Relaxed surfaces of RhCu3Be4 (Im-3m)

Miller indices refer to the conventional cell with roughly a = 5.4 Å. A slab's termination, or an adsorbate's site, needn't be the most stable one. Unless it was free, the lattice is the bulk crystal's, which may come from another functional.

A (110) slab (12 Be, 9 Cu and 3 Rh atoms), relaxed in r2SCAN with the first 8 atoms held:
24
Lattice="4.6808 0 0 -1.5603 4.4131 0 0 0 23.8946" pbc="T T F"
Rh 0 0 10.992
Be 2.34 0 10.992
Be -0.78 2.207 10.992
Cu 1.56 2.207 10.992
Be 0.78 1.103 12.903
Cu 3.121 1.103 12.903
Cu 0 3.31 12.903
Be 2.34 3.31 12.903
Be 2.34 0 7.113
Be -0.78 2.207 7.113
Cu 0 0 7.218
Rh 1.56 2.207 7.294
Be 0.802 1.134 9.094
Cu 3.156 1.078 9.079
Cu -0.036 3.335 9.079
Be 2.319 3.279 9.094
Rh 1.56 2.207 14.747
Cu 0 0 14.751
Be 2.34 0 14.901
Be -0.78 2.207 14.901
Be 0.732 1.035 16.644
Be 2.388 3.378 16.644
Cu 3.102 1.116 16.717
Cu 0.019 3.297 16.717

A (100) slab (16 Be, 12 Cu and 4 Rh atoms), relaxed in r2SCAN with the first 16 atoms held:
32
Lattice="5.4049 0 0 0 5.4049 0 0 0 23.7985" pbc="T T F"
Cu 0 0 9.872
Cu 2.702 0 9.872
Cu 0 2.702 9.872
Rh 2.702 2.702 9.872
Be 1.351 1.351 11.224
Be 4.054 1.351 11.224
Be 1.351 4.054 11.224
Be 4.054 4.054 11.224
Rh 0 0 12.575
Cu 2.702 0 12.575
Cu 0 2.702 12.575
Cu 2.702 2.702 12.575
Be 1.351 1.351 13.926
Be 4.054 1.351 13.926
Be 1.351 4.054 13.926
Be 4.054 4.054 13.926
Cu 2.702 2.702 7.15
Cu 2.702 0 7.152
Cu 0 2.702 7.152
Rh 0 0 7.256
Be 1.355 1.355 8.449
Be 4.05 1.355 8.449
Be 1.355 4.05 8.449
Be 4.05 4.05 8.449
Cu 0 0 15.35
Cu 2.702 0 15.302
Cu 0 2.702 15.302
Rh 2.702 2.702 15.254
Be 1.363 1.363 16.431
Be 4.042 1.363 16.431
Be 1.363 4.042 16.431
Be 4.042 4.042 16.431

A (211) slab (20 Be, 15 Cu and 5 Rh atoms), relaxed in r2SCAN:
40
Lattice="4.6808 0 0 0 7.6437 0 0 0 25.3727" pbc="T T F"
Be 2.248 1.927 7.409
Cu 4.57 1.931 7.384
Be 0.71 7.593 8.218
Be 0.832 3.77 8.285
Cu 3.133 3.845 8.258
Rh 3.043 0.031 8.401
Cu 1.629 5.697 9.282
Be 3.986 5.74 9.26
Be 3.775 1.939 9.418
Cu 1.446 1.877 9.472
Be 2.351 3.824 10.427
Rh 0.014 3.848 10.496
Cu 0.026 7.622 10.472
Be 2.353 7.637 10.508
Be 0.809 5.733 11.543
Be 0.745 1.91 11.623
Cu 3.093 1.94 11.589
Cu 3.152 5.736 11.566
Be 3.901 0.037 12.686
Cu 1.56 3.848 12.686
Be 3.901 3.819 12.686
Rh 1.56 7.613 12.686
Be 2.375 1.91 13.75
Cu 0.028 1.94 13.784
Be 2.311 5.733 13.83
Cu 4.65 5.736 13.807
Be 0.769 3.824 14.946
Rh 3.106 3.848 14.877
Be 0.767 7.637 14.864
Cu 3.094 7.622 14.901
Cu 1.674 1.877 15.901
Be 4.026 1.939 15.955
Cu 1.492 5.697 16.09
Be 3.815 5.74 16.113
Rh 0.077 0.031 16.971
Be 2.289 3.77 17.088
Cu 4.668 3.845 17.115
Be 2.411 7.593 17.155
Be 0.872 1.927 17.963
Cu 3.231 1.931 17.989

A (310) slab (24 Be, 18 Cu and 6 Rh atoms), relaxed in r2SCAN with the first 16 atoms held:
48
Lattice="5.4049 0 0 -2.7024 8.5459 0 0 0 23.7404" pbc="T T F"
Be 1.351 0 10.588
Be 4.054 0 10.588
Cu 0 4.273 10.588
Cu 2.702 4.273 10.588
Be 1.351 2.564 11.443
Be 4.054 2.564 11.443
Cu 0 6.837 11.443
Rh 2.702 6.837 11.443
Cu 0 0.855 12.298
Cu 2.702 0.855 12.298
Be -1.351 5.128 12.298
Be 1.351 5.128 12.298
Rh 0 3.418 13.152
Cu 2.702 3.418 13.152
Be -1.351 7.691 13.152
Be 1.351 7.691 13.152
Cu 0 2.684 7.242
Cu 2.702 2.683 7.212
Be -1.318 6.777 7.395
Be 1.318 6.777 7.395
Be 1.365 0.969 7.994
Be 4.04 0.969 7.994
Cu 2.702 5.103 7.958
Rh 0 5.168 8.106
Cu 0 7.799 8.835
Cu 2.702 7.815 8.791
Be 1.383 3.413 8.878
Be 4.022 3.413 8.878
Cu 0 1.714 9.741
Be -1.383 6.03 9.693
Be 1.383 6.03 9.693
Rh 2.702 1.705 9.826
Cu 0 5.981 14.005
Cu 2.702 5.997 13.991
Be 1.34 1.727 14.073
Be 4.065 1.727 14.073
Cu 2.702 8.47 14.831
Be 1.377 4.234 14.855
Be 4.028 4.234 14.855
Rh 0 8.485 14.907
Cu 2.702 2.545 15.79
Cu 0 2.624 15.834
Be -1.371 6.824 15.811
Be 1.371 6.824 15.811
Be 1.287 0.885 16.33
Be 4.117 0.885 16.33
Rh 2.702 5.103 16.413
Cu 0 5.05 16.476
